Relaxed structures from a DFT study of O on N's site next to interstitial H in BN (F-43m)

They can include metastable forms, forms that only their symmetry keeps from distorting, and reference structures, such as a clean host or a free molecule. Many lattices were held, and may come from another functional. Learned potentials proposed many of the starting structures, and made any amorphous part.

A supercell with the defect (108 B, 1 H, 107 N and 1 O atoms), relaxed in r2SCAN:
217
Lattice="0 10.8294 0 -10.8294 0 0 0 0 10.8294" pbc="T T T"
B -7.221 0.004 0.001
B -3.61 0.003 0
B -5.414 1.805 0.001
B -3.609 3.609 -0.001
B -0.003 3.611 0
B -9.022 5.4 0.002
B -5.406 5.406 -0.001
B -1.805 5.414 0.001
B -0.004 7.221 0.001
B -5.4 9.022 0.002
B -8.73 8.73 0.294
N -9.934 0.897 0.886
N -6.314 0.907 0.901
N -2.707 0.906 0.901
N -8.124 2.703 0.9
N -4.51 2.706 0.902
N -0.906 2.707 0.901
N -9.932 4.505 0.903
N -6.31 4.502 0.903
N -2.706 4.509 0.902
N -8.118 6.26 0.906
N -4.502 6.31 0.903
N -0.907 6.313 0.901
N -9.984 8.096 0.928
H -8.086 8.086 0.938
N -6.26 8.118 0.906
N -2.703 8.124 0.9
N -4.505 9.932 0.903
N -0.897 9.934 0.886
N -8.096 9.983 0.928
B -9.023 0.004 1.803
B -5.41 0.002 1.808
B -1.805 0.005 1.802
B -7.218 1.804 1.806
B -3.609 1.806 1.805
B -0.005 1.805 1.802
B -9.025 3.606 1.806
B -5.412 3.607 1.805
B -1.806 3.61 1.805
B -7.217 5.398 1.807
B -3.606 5.412 1.805
B -0.002 5.41 1.808
B -9.033 7.198 1.826
B -5.397 7.217 1.807
B -1.804 7.219 1.806
B -7.197 9.033 1.827
B -3.606 9.026 1.806
B -0.004 9.023 1.803
N -8.123 0.907 2.711
N -4.509 0.904 2.708
N -0.902 0.902 2.705
N -9.929 2.703 2.705
N -6.316 2.705 2.709
N -2.707 2.707 2.707
N -8.121 4.502 2.714
N -4.51 4.51 2.708
N -0.905 4.509 2.708
N -9.932 6.298 2.726
N -6.314 6.314 2.71
N -2.705 6.316 2.709
N -4.502 8.121 2.714
N -0.907 8.123 2.711
N -9.925 9.925 2.705
N -6.298 9.932 2.726
N -2.703 9.928 2.705
N -8.118 8.118 2.764
B -7.216 0.002 3.614
B -3.608 0.001 3.61
B -9.023 1.805 3.61
B -5.414 1.805 3.61
B -1.805 1.806 3.609
B -7.219 3.607 3.612
B -3.61 3.61 3.61
B -0.001 3.608 3.61
B -9.025 5.406 3.618
B -5.414 5.414 3.61
B -1.805 5.414 3.61
B -7.217 7.217 3.626
B -3.606 7.219 3.612
B -0.002 7.217 3.614
B -9.022 9.022 3.624
B -5.406 9.025 3.618
B -1.805 9.023 3.61
B -10.828 10.828 3.607
N -9.928 0.903 4.511
N -6.316 0.904 4.515
N -2.707 0.903 4.511
N -8.122 2.706 4.515
N -4.512 2.707 4.513
N -0.903 2.707 4.511
N -9.928 4.507 4.517
N -6.316 4.51 4.514
N -2.707 4.511 4.513
N -8.121 6.31 4.522
N -4.51 6.316 4.514
N -0.905 6.316 4.515
N -9.932 8.121 4.519
N -6.31 8.121 4.522
N -2.706 8.122 4.515
N -8.122 9.932 4.519
N -4.507 9.928 4.517
N -0.903 9.928 4.511
B -9.024 0.003 5.414
B -5.414 0.001 5.416
B -1.806 0.001 5.411
B -7.219 1.806 5.414
B -3.61 1.806 5.413
B -0.001 1.807 5.411
B -9.025 3.609 5.415
B -5.414 3.61 5.414
B -1.806 3.611 5.413
B -7.219 5.412 5.418
B -3.61 5.414 5.414
B -0.001 5.415 5.416
B -9.025 7.219 5.418
B -5.412 7.219 5.418
B -1.806 7.219 5.414
B -7.218 9.026 5.418
B -3.609 9.025 5.415
B -0.003 9.024 5.414
N -8.123 0.906 6.317
N -4.513 0.903 6.317
N -0.905 0.905 6.313
N -9.929 2.71 6.314
N -6.317 2.707 6.317
N -2.708 2.708 6.316
N -8.122 4.509 6.318
N -4.512 4.511 6.317
N -0.903 4.513 6.317
N -9.929 6.319 6.321
N -6.316 6.316 6.319
N -2.707 6.317 6.317
N -8.124 8.124 6.321
N -4.51 8.122 6.318
N -0.906 8.123 6.317
N -9.93 9.93 6.315
N -6.319 9.928 6.321
N -2.71 9.929 6.314
B -7.222 0.005 7.219
B -3.613 0.001 7.218
B -0.005 0.005 7.208
B -9.025 1.814 7.211
B -5.415 1.806 7.219
B -1.808 1.808 7.216
B -7.219 3.61 7.218
B -3.61 3.611 7.218
B -0.001 3.613 7.218
B -9.023 5.414 7.219
B -5.414 5.414 7.219
B -1.805 5.416 7.219
B -7.218 7.219 7.22
B -3.61 7.219 7.218
B -0.005 7.222 7.219
B -9.029 9.029 7.217
B -5.414 9.023 7.219
B -1.813 9.025 7.211
N -9.932 0.916 8.109
N -6.32 0.902 8.122
N -2.711 0.905 8.119
N -8.123 2.707 8.119
N -4.513 2.707 8.121
N -0.905 2.711 8.119
N -9.928 4.513 8.121
N -6.316 4.509 8.12
N -2.707 4.513 8.121
N -8.123 6.313 8.117
N -4.509 6.316 8.12
N -0.902 6.32 8.122
N -9.934 8.138 8.128
N -6.313 8.123 8.117
N -2.707 8.123 8.119
N -8.138 9.934 8.128
N -4.513 9.928 8.121
N -0.916 9.932 8.109
B -9.028 0.031 8.993
B -1.816 0.005 9.019
B -7.222 1.805 9.019
B -3.613 1.806 9.023
B -0.005 1.816 9.019
B -9.024 3.611 9.021
B -5.414 3.608 9.023
B -1.806 3.613 9.023
B -10.828 5.417 9.026
B -7.216 5.41 9.022
B -3.608 5.415 9.023
B -9.023 7.221 9.02
B -5.41 7.216 9.022
B -1.805 7.222 9.019
B -7.221 9.023 9.02
B -3.61 9.024 9.021
B -0.031 9.028 8.993
B -5.417 10.828 9.026
O -10.023 10.022 9.831
N -8.138 0.896 9.92
N -4.513 0.903 9.926
N -0.916 0.915 9.922
N -9.93 2.709 9.923
N -6.319 2.703 9.925
N -2.71 2.71 9.925
N -8.122 4.505 9.922
N -4.507 4.507 9.926
N -0.903 4.513 9.926
N -9.925 6.319 9.928
N -6.298 6.298 9.922
N -2.703 6.319 9.925
N -8.096 8.096 9.87
N -4.505 8.121 9.922
N -0.897 8.138 9.92
N -6.319 9.925 9.929
N -2.709 9.93 9.923
B -0.031 0.031 10.825
B -9.029 1.807 10.825
B -1.813 1.814 10.828
B -7.218 3.606 10.828
B -7.197 7.197 10.82
B -3.606 7.218 10.828
B -1.807 9.029 10.825
